Relaxed structures from a DFT study of the aqueous oxidation of the Ge-H bond of GeH(GeH3)2-H (a cluster model of germanium) by H2O2 with H3O⁺; 3 further explicit waters, its parts already together, one-step oxidation

They can include metastable forms and fragments. Learned potentials proposed many of the starting structures.

The reactants' complex (3 Ge, 19 H and 6 O atoms, charge +1, singlet), relaxed in B3LYP-D4 in a continuum of water:
28
pbc="F F F"
Ge -1.142 2.833 1.352
Ge -0.518 0.539 1.885
Ge -2.297 -1.017 1.295
H 0.78 0.173 1.135
O 2.111 1.071 -1.438
O 2.098 2.218 -0.573
O -0.563 -2.016 -1.82
O -0.493 0.707 -2.008
O 0.985 -2.652 0.042
O 2.993 -1.164 -0.148
H -1.542 2.942 -0.136
H -2.352 3.276 2.201
H 0.02 3.815 1.61
H -0.214 0.421 3.396
H -2.829 -0.732 -0.123
H -1.802 -2.479 1.343
H -3.471 -0.873 2.286
H 1.15 0.958 -1.683
H 1.875 1.836 0.298
H -1.471 -2.289 -1.612
H 0.312 -2.381 -0.727
H -0.596 -1.029 -1.897
H -0.77 1.069 -2.866
H -1.047 1.16 -1.35
H 0.548 -2.455 0.89
H 1.837 -2.034 -0.033
H 2.711 -0.338 -0.621
H 3.686 -1.562 -0.699

The products' complex (3 Ge, 19 H and 6 O atoms, charge +1, singlet), relaxed in B3LYP-D4 in a continuum of water:
28
pbc="F F F"
Ge 2.093 -2.426 -1.144
Ge -0.17 -1.697 -1.701
Ge -2.012 -2.35 -0.238
H -0.918 0.682 -1.196
O -0.073 0.226 -1.578
O 1.843 1.101 -0.091
O -1.105 1.621 1.939
O 0.828 3.35 0.982
O -2.13 1.318 -0.545
O 0.746 -0.364 2.012
H 2.287 -3.837 -1.727
H 2.272 -2.462 0.381
H 3.109 -1.456 -1.773
H -0.502 -1.834 -3.2
H -3.346 -1.822 -0.794
H -2.041 -3.888 -0.186
H -1.775 -1.789 1.174
H 0.718 0.574 -1.034
H 2.733 1.177 -0.468
H -0.502 0.842 2.068
H -1.638 1.696 2.745
H 0.064 2.873 1.383
H 1.581 2.003 0.239
H 0.437 3.961 0.339
H -2.305 2.199 -0.909
H -1.852 1.468 0.397
H 0.382 -1.186 1.649
H 1.275 0.019 1.278
